Relaxed crystal structures

Ag3AsO4 (I-42m), relaxed in r2SCAN:
{"group": "I-42m", "cell": {"a": 4.988, "c": 9.895}, "sites": [["As", "2a", 0, 0, 0], ["Ag", "2b", 0, 0, 0.5], ["Ag", "4d", 0, 0.5, 0.25], ["O", "8i", 0.1965, 0.1965, 0.0991]]}

Ba2Ag2O5 (P42/m), relaxed in r2SCAN:
{"group": "P4_2/m", "cell": {"a": 7.356, "c": 5.695}, "sites": [["Ba", "4j", 0.0844, 0.7291, 0], ["Ag", "4j", 0.4193, 0.3279, 0], ["O", "8k", 0.2352, 0.4073, 0.2469], ["O", "2e", 0, 0, 0.25]]}

Ba2Ag2O5 (Pbam), relaxed in r2SCAN:
{"group": "Pbam", "cell": {"a": 5.912, "b": 11.802, "c": 4.007}, "sites": [["Ba", "4h", 0.2839, 0.3641, 0.5], ["Ag", "4g", 0.2648, 0.116, 0], ["O", "4h", 0.3062, 0.0932, 0.5], ["O", "4g", 0.0113, 0.2697, 0], ["O", "2a", 0, 0, 0]]}

Ag3TaO4 (I-43m), relaxed in r2SCAN:
{"group": "I-43m", "cell": {"a": 9.509}, "sites": [["Ta", "8c", 0.1242, 0.1242, 0.1242], ["Ag", "24g", 0.3708, 0.3708, 0.0915], ["O", "8c", 0.9028, 0.9028, 0.9028], ["O", "24g", 0.1098, 0.1098, 0.3231]]}

Ag2HfO3 (P31m), relaxed in r2SCAN:
{"group": "P31m", "cell": {"a": 5.737, "c": 6.391}, "sites": [["Hf", "2b", "1/3", "2/3", 0.5], ["Ag", "3c", 0.5044, 0, -0.0075], ["Ag", "1a", 0, 0, 0.2212], ["O", "3c", 0.3994, 0, 0.3088], ["O", "3c", 0.585, 0, 0.6735]]}
